Relaxed crystal structures

Ba2HfNbTe6 (P4/mmm), relaxed in r2SCAN:
{"group": "P4/mmm", "cell": {"a": 7.907, "c": 5.576}, "sites": [["Ba", "2e", 0, 0.5, 0.5], ["Hf", "1a", 0, 0, 0], ["Nb", "1c", 0.5, 0.5, 0], ["Te", "1b", 0, 0, 0.5], ["Te", "1d", 0.5, 0.5, 0.5], ["Te", "4j", 0.2515, 0.2515, 0]]}

Ba2HfNbTe6 (P21/m), relaxed in r2SCAN:
{"group": "P2_1/m", "cell": {"a": 9.603, "b": 4.317, "c": 16.095, "beta": 89.91}, "sites": [["Hf", "2e", 0.1619, 0.25, 0.0599], ["Nb", "2e", 0.653, 0.25, 0.4514], ["Ba", "2e", 0.4275, 0.25, 0.8258], ["Ba", "2e", 0.934, 0.25, 0.6707], ["Te", "2e", 0.2887, 0.25, 0.2157], ["Te", "2e", 0.7821, 0.25, 0.2941], ["Te", "2e", 0.1722, 0.25, 0.4942], ["Te", "2e", 0.6648, 0.25, 0.0029], ["Te", "2e", 0.031, 0.25, 0.8931], ["Te", "2e", 0.5223, 0.25, 0.6067]]}

Ba2HfNbTe6 (Cm), relaxed in r2SCAN:
{"group": "Cm", "cell": {"a": 13.8, "b": 7.768, "c": 13.313, "beta": 101.17}, "sites": [["Hf", "2a", 0.01, 0, 0.132], ["Hf", "2a", 1.0034, 0, 0.8598], ["Nb", "2a", 1.0015, 0, 0.3755], ["Nb", "2a", -0.0092, 0, 0.5892], ["Te", "2a", 0.1726, 0, 0.02], ["Te", "4b", 0.9189, 0.2558, 0.9767], ["Te", "2a", 0.8327, 0, 0.2098], ["Te", "4b", 0.0987, 0.2548, 0.2719], ["Te", "2a", 0.1696, 0, 0.5274], ["Te", "4b", 0.8992, 0.2567, 0.4632], ["Te", "2a", 0.8304, 0, 0.7017], ["Te", "4b", 0.0836, 0.2556, 0.7427], ["Ba", "2a", 0.697, 0, -0.0392], ["Ba", "2a", 0.3784, 0, 0.2079], ["Ba", "2a", 0.6257, 0, 0.5103], ["Ba", "2a", 0.3609, 0, 0.7509]]}

Ba2HfNbTe6 (P2/m), relaxed in r2SCAN:
{"group": "P2/m", "cell": {"a": 6.856, "b": 7.436, "c": 14.206, "beta": 102.34}, "sites": [["Hf", "1a", 0, 0, 0], ["Hf", "1b", 0, 0.5, 0], ["Nb", "2j", 0.5, 0.2043, 0], ["Te", "2m", 0.3799, 0, 0.1388], ["Te", "2n", 0.3956, 0.5, 0.1155], ["Te", "4o", 0.878, 0.2502, 0.1294], ["Ba", "2m", 0.1939, 0, 0.3684], ["Ba", "2n", 0.6951, 0.5, 0.3701], ["Te", "2n", 0.201, 0.5, 0.3821], ["Te", "2m", 0.7028, 0, 0.3814]]}

Ba2HfNbTe6 (P1), relaxed in r2SCAN:
{"group": "P1", "cell": {"a": 10.592, "b": 10.907, "c": 29.029, "alpha": 91.86, "beta": 83.82, "gamma": 119}, "sites": [["Hf", "1a", 0, 0, 0], ["Hf", "1a", 0.286, 0.427, -0.0002], ["Hf", "1a", 0.1457, 0.7143, -0.0015], ["Hf", "1a", 0.4295, 0.1427, -0.0006], ["Hf", "1a", 0.5725, 0.8555, -0.0003], ["Hf", "1a", 0.8597, 0.285, -0.0013], ["Hf", "1a", 0.715, 0.5717, -0.0005], ["Te", "1a", 0.5036, 0.6146, 0.0586], ["Te", "1a", 0.3607, -0.0985, 0.0579], ["Te", "1a", 0.6478, 0.3304, 0.0576], ["Te", "1a", 0.7895, 1.0453, 0.0584], ["Te", "1a", 1.0755, 0.4736, 0.0576], ["Te", "1a", -0.0661, 0.7584, 0.0579], ["Te", "1a", 0.2178, 0.1862, 0.0588], ["Te", "1a", 0.4975, 0.3834, 0.9403], ["Te", "1a", 0.6397, 1.0968, 0.9402], ["Te", "1a", 0.3556, 0.6688, 0.94], ["Te", "1a", 0.2118, -0.0437, 0.9397], ["Te", "1a", -0.0738, 0.5267, 0.9394], ["Te", "1a", 1.0701, 0.24, 0.9398], ["Te", "1a", 0.7838, 0.8121, 0.9404], ["Nb", "1a", -0.1561, -0.174, 0.2629], ["Nb", "1a", 0.149, -0.1859, 0.2623], ["Nb", "1a", 0.854, 0.2268, 0.2633], ["Nb", "1a", 0.1358, 0.5086, 0.2621], ["Nb", "1a", 0.1493, 0.1998, 0.263], ["Nb", "1a", 0.5458, 0.2179, 0.2627], ["Nb", "1a", -0.1518, 0.5175, 0.2613], ["Hf", "1a", 0.5112, 0.8521, 0.2609], ["Nb", "1a", 0.5265, 0.5135, 0.262], ["Te", "1a", 0.0848, 0.3098, 0.192], ["Te", "1a", 0.4147, 0.3012, 0.2], ["Te", "1a", 0.7602, 0.3106, 0.1912], ["Te", "1a", 0.0842, 0.6335, 0.1902], ["Te", "1a", 0.4089, 0.6236, 0.2014], ["Te", "1a", 0.7564, 0.6368, 0.1942], ["Te", "1a", 0.0879, 0.9724, 0.2004], ["Te", "1a", 0.412, 0.9785, 0.202], ["Te", "1a", 0.7649, 0.9796, 0.2023], ["Te", "1a", 0.9271, 0.7297, 0.3322], ["Te", "1a", 0.5987, 0.733, 0.3268], ["Te", "1a", 0.2597, 0.7294, 0.3264], ["Te", "1a", 0.9237, 0.4081, 0.3353], ["Te", "1a", 0.6016, 0.4052, 0.3312], ["Te", "1a", 0.2664, 0.4114, 0.324], ["Te", "1a", 0.9205, 0.0667, 0.3257], ["Te", "1a", 0.6008, 0.0748, 0.3269], ["Te", "1a", 0.2659, 0.0682, 0.3162], ["Ba", "1a", 0.0963, 0.0215, 0.4489], ["Ba", "1a", 0.5964, 0.0212, 0.4545], ["Ba", "1a", 0.3434, 0.5206, 0.4533], ["Ba", "1a", 0.8436, 0.5211, 0.4533], ["Te", "1a", 0.4675, 0.2688, 0.4542], ["Te", "1a", 0.9713, 0.2705, 0.4535], ["Te", "1a", 0.718, 0.7703, 0.4544], ["Te", "1a", 0.2187, 0.7715, 0.4546], ["Te", "1a", 0.0555, 0.0125, 0.572], ["Te", "1a", 0.5544, 0.0127, 0.5743], ["Te", "1a", 0.3051, 0.513, 0.5737], ["Te", "1a", 0.8043, 0.5118, 0.5737], ["Ba", "1a", 0.4283, 0.2621, 0.575], ["Ba", "1a", 0.9305, 0.2623, 0.5742], ["Ba", "1a", 0.6803, 0.7627, 0.5749], ["Ba", "1a", 0.1784, 0.7627, 0.5753], ["Ba", "1a", 0.0144, 0.0041, 0.6955], ["Ba", "1a", 0.5146, 0.0041, 0.6964], ["Ba", "1a", 0.2643, 0.5042, 0.6963], ["Ba", "1a", 0.7644, 0.5036, 0.696], ["Te", "1a", 0.3888, 0.2539, 0.6969], ["Te", "1a", 0.8896, 0.254, 0.6964], ["Te", "1a", 0.6392, 0.7538, 0.6967], ["Te", "1a", 0.1391, 0.7541, 0.697], ["Te", "1a", -0.0246, -0.0028, 0.8157], ["Te", "1a", 0.4746, -0.0056, 0.8161], ["Te", "1a", 0.2246, 0.4953, 0.8164], ["Te", "1a", 0.7255, 0.4964, 0.8157], ["Ba", "1a", 0.3491, 0.245, 0.8179], ["Ba", "1a", 0.8504, 0.2468, 0.8175], ["Ba", "1a", 0.6002, 0.7464, 0.8176], ["Ba", "1a", 0.0995, 0.7457, 0.8182]]}

Ba2HfNbTe6 (P21/c), relaxed in r2SCAN:
{"group": "P2_1/c", "cell": {"a": 8.562, "b": 16.176, "c": 9.598, "beta": 90.19}, "sites": [["Nb", "4e", 0.1097, 0.0498, 0.1444], ["Hf", "4e", 0.6175, 0.0552, 0.1632], ["Te", "4e", 0.1299, 0.8899, 0.0321], ["Te", "4e", 0.6334, 0.8944, 0.029], ["Te", "4e", 0.1233, 0.2047, 0.281], ["Te", "4e", 0.6251, 0.2127, 0.2845], ["Te", "4e", 0.3694, 0.9965, 0.3332], ["Te", "4e", 0.8744, 0.9946, 0.3327], ["Ba", "4e", 0.1232, 0.828, 0.4309], ["Ba", "4e", 0.6261, 0.8262, 0.4318]]}

Ba2HfNbTe6 (P-1), relaxed in r2SCAN:
{"group": "P-1", "cell": {"a": 13.733, "b": 9.572, "c": 13.305, "alpha": 53.21, "beta": 88.67, "gamma": 89.25}, "sites": [["Hf", "2i", 0.2493, 0.2124, 0.1899], ["Hf", "2i", 0.2398, 0.2015, 0.9298], ["Nb", "2i", 0.2502, 0.2105, 0.45], ["Nb", "2i", 0.2461, 0.2144, 0.6615], ["Te", "2i", 0.4145, 0.2737, 0.0206], ["Te", "2i", 0.1313, 0.4217, 0.9681], ["Te", "2i", 0.208, 0.9078, 0.1959], ["Te", "2i", 0.0813, 0.1957, 0.3249], ["Te", "2i", 0.3542, 0.9691, 0.4186], ["Te", "2i", 0.3265, 0.4802, 0.1974], ["Te", "2i", 0.4134, 0.3011, 0.5162], ["Te", "2i", 0.1228, 0.4234, 0.4641], ["Te", "2i", 0.2008, 0.9134, 0.685], ["Te", "2i", 0.0766, 0.1785, 0.8152], ["Te", "2i", 0.3351, 0.951, 0.9027], ["Te", "2i", 0.3222, 0.4706, 0.6898], ["Ba", "2i", 0.8919, 0.2872, 0.9479], ["Ba", "2i", 0.8774, 0.2567, 0.4804], ["Ba", "2i", 0.5555, 0.2539, 0.2499], ["Ba", "2i", 0.5455, 0.2088, 0.7897]]}

Ba2HfNbTe6 (P1), relaxed in r2SCAN:
{"group": "P1", "cell": {"a": 7.861, "b": 7.848, "c": 13.225, "alpha": 89.96, "beta": 81.8, "gamma": 60.1}, "sites": [["Hf", "1a", 0, 0.005, 0.296], ["Hf", "1a", 0.0371, 0.991, 0.0201], ["Nb", "1a", -0.0197, 1.0165, 0.562], ["Nb", "1a", 0.0079, -0.0097, 0.7772], ["Te", "1a", 0.3535, 0.8861, 0.1454], ["Te", "1a", 0.7987, 0.3326, 0.1736], ["Te", "1a", 0.9132, 0.7692, 0.1648], ["Te", "1a", 0.6549, 0.1186, 0.4448], ["Te", "1a", 0.2079, 0.6721, 0.4092], ["Te", "1a", 0.0934, 0.2426, 0.4184], ["Te", "1a", 0.3421, 0.8331, 0.6272], ["Te", "1a", 0.8062, 0.3525, 0.6923], ["Te", "1a", 0.8015, 0.8453, 0.6854], ["Te", "1a", 0.6776, 0.1299, 0.9429], ["Te", "1a", 0.2461, 0.6493, 0.8814], ["Te", "1a", 0.1758, 0.1874, 0.8835], ["Ba", "1a", 0.3541, 0.3274, 0.1888], ["Ba", "1a", 0.2616, 0.38, 0.6423], ["Ba", "1a", 0.7402, 0.6459, 0.9437], ["Ba", "1a", 0.6482, 0.6867, 0.3761]]}

Ba2HfNbTe6 (P3), relaxed in r2SCAN:
{"group": "P3", "cell": {"a": 13.484, "c": 13.194}, "sites": [["Hf", "1a", 0, 0, 0.133], ["Hf", "1a", 0, 0, 0.859], ["Nb", "1a", 0, 0, 0.3878], ["Nb", "1a", 0, 0, 0.6027], ["Hf", "1b", "1/3", "2/3", 0.2529], ["Hf", "1b", "1/3", "2/3", 0.9873], ["Nb", "1b", "1/3", "2/3", 0.5068], ["Nb", "1b", "1/3", "2/3", 0.7288], ["Hf", "1c", "2/3", "1/3", 0.6319], ["Hf", "1c", "2/3", "1/3", 0.3591], ["Nb", "1c", "2/3", "1/3", 0.8864], ["Nb", "1c", "2/3", "1/3", 0.1028], ["Te", "3d", 0.1723, 0.9991, 0.9944], ["Te", "3d", 0.8183, 0.9855, 0.2547], ["Te", "3d", 0.1698, 0.9862, 0.494], ["Te", "3d", 0.8185, 0.9853, 0.7366], ["Te", "3d", 0.5308, 0.7581, 0.1192], ["Te", "3d", 0.1347, 0.562, 0.3762], ["Te", "3d", 0.5337, 0.7564, 0.6179], ["Te", "3d", 0.1359, 0.5629, 0.861], ["Te", "3d", 0.8524, 0.3531, 0.9963], ["Te", "3d", 0.5007, 0.3499, 0.2362], ["Te", "3d", 0.8412, 0.3372, 0.4968], ["Te", "3d", 0.4973, 0.343, 0.7537], ["Ba", "3d", 0.6896, 0.0147, 0.9944], ["Ba", "3d", 0.6894, 0.0291, 0.4936], ["Ba", "3d", 0.3328, 0.0308, 0.2451], ["Ba", "3d", 0.3342, 0.037, 0.7485]]}

Ba2HfNbTe6 (P21), relaxed in r2SCAN:
{"group": "P2_1", "cell": {"a": 7.985, "b": 13.513, "c": 13.347, "beta": 100.74}, "sites": [["Hf", "2a", 0.2789, 0.2486, 0.1092], ["Hf", "2a", 0.2708, 0.245, 0.8361], ["Nb", "2a", 0.2726, 0.2508, 0.3628], ["Nb", "2a", 0.2631, 0.2476, 0.5776], ["Te", "2a", 0.2603, 0.4183, 0.971], ["Te", "2a", 0.5466, 0.1814, 1], ["Te", "2a", 1.0381, 0.1512, 0.9479], ["Te", "2a", 0.2488, 0.0766, 0.23], ["Te", "2a", 0.0353, 0.3468, 0.2039], ["Te", "2a", 0.5508, 0.3172, 0.264], ["Te", "2a", 0.2395, 0.4251, 0.4664], ["Te", "2a", 0.5462, 0.1773, 0.5046], ["Te", "2a", 1.018, 0.1546, 0.4396], ["Te", "2a", 0.2309, 0.0777, 0.7046], ["Te", "2a", 1.036, 0.3498, 0.6888], ["Te", "2a", 0.5386, 0.3191, 0.7382], ["Ba", "2a", 0.1822, 0.8893, 0.0385], ["Ba", "2a", 0.3074, 0.9409, 0.4841], ["Ba", "2a", 0.3229, 0.5517, 0.2119], ["Ba", "2a", 0.3069, 0.5589, 0.7588]]}

Ba2HfNbTe6 (P-1), relaxed in r2SCAN+rVV10:
{"group": "P-1", "cell": {"a": 13.625, "b": 9.476, "c": 13.162, "alpha": 53.03, "beta": 88.54, "gamma": 89.14}, "sites": [["Hf", "2i", 0.2489, 0.2148, 0.1855], ["Hf", "2i", 0.24, 0.2024, 0.9261], ["Nb", "2i", 0.2494, 0.2114, 0.445], ["Nb", "2i", 0.2458, 0.2176, 0.6575], ["Te", "2i", 0.4158, 0.2744, 0.0168], ["Te", "2i", 0.1313, 0.4285, 0.961], ["Te", "2i", 0.2058, 0.9065, 0.1941], ["Te", "2i", 0.0785, 0.1975, 0.3204], ["Te", "2i", 0.3544, 0.9662, 0.4162], ["Te", "2i", 0.3272, 0.4849, 0.1913], ["Te", "2i", 0.4146, 0.3037, 0.5106], ["Te", "2i", 0.1225, 0.4299, 0.4568], ["Te", "2i", 0.199, 0.9126, 0.6835], ["Te", "2i", 0.0747, 0.1829, 0.8099], ["Te", "2i", 0.3356, 0.9496, 0.8998], ["Te", "2i", 0.3238, 0.4749, 0.6843], ["Ba", "2i", 0.8931, 0.2864, 0.9504], ["Ba", "2i", 0.8798, 0.2592, 0.4795], ["Ba", "2i", 0.5562, 0.2522, 0.2513], ["Ba", "2i", 0.5464, 0.21, 0.7857]]}

Ba2HfNbTe6 (P21/m), relaxed in r2SCAN+rVV10:
{"group": "P2_1/m", "cell": {"a": 9.5, "b": 4.28, "c": 15.998, "beta": 89.91}, "sites": [["Hf", "2e", 0.161, 0.25, 0.0603], ["Nb", "2e", 0.6509, 0.25, 0.4513], ["Ba", "2e", 0.4245, 0.25, 0.8263], ["Ba", "2e", 0.931, 0.25, 0.6706], ["Te", "2e", 0.2911, 0.25, 0.2161], ["Te", "2e", 0.784, 0.25, 0.2939], ["Te", "2e", 0.1707, 0.25, 0.4948], ["Te", "2e", 0.6637, 0.25, 0.0024], ["Te", "2e", 0.034, 0.25, 0.8916], ["Te", "2e", 0.5252, 0.25, 0.6086]]}

Ba2HfNbTe6 (P-1), relaxed in r2SCAN:
{"group": "P-1", "cell": {"a": 7.702, "b": 13.306, "c": 15.131, "alpha": 65.38, "beta": 86.51, "gamma": 82.39}, "sites": [["Ba", "2i", 0.2009, 0.0199, 0.1114], ["Ba", "2i", 0.2496, 0.5653, 0.1135], ["Ba", "2i", 0.2514, 0.6515, 0.4507], ["Ba", "2i", 0.2969, 0.1685, 0.452], ["Hf", "2i", 0.2729, 0.414, 0.7559], ["Hf", "2i", 0.3047, 0.1464, 0.7535], ["Nb", "2i", 0.2866, 0.8876, 0.7509], ["Nb", "2i", 0.2846, 0.6732, 0.755], ["Te", "2i", 0.0078, 0.5963, 0.6811], ["Te", "2i", 0.0358, 0.0864, 0.6708], ["Te", "2i", 0.062, 0.7444, 0.8718], ["Te", "2i", 0.0799, 0.2299, 0.8738], ["Te", "2i", 0.2164, 0.3644, 0.5878], ["Te", "2i", 0.2048, 0.8637, 0.5854], ["Te", "2i", 0.2903, 0.4586, 0.9234], ["Te", "2i", 0.3305, 0.9389, 0.9188], ["Te", "2i", 0.4163, 0.2657, 0.1995], ["Te", "2i", 0.4141, 0.7495, 0.2099], ["Te", "2i", 0.4427, 0.9604, 0.3396], ["Te", "2i", 0.4743, 0.4344, 0.3452]]}
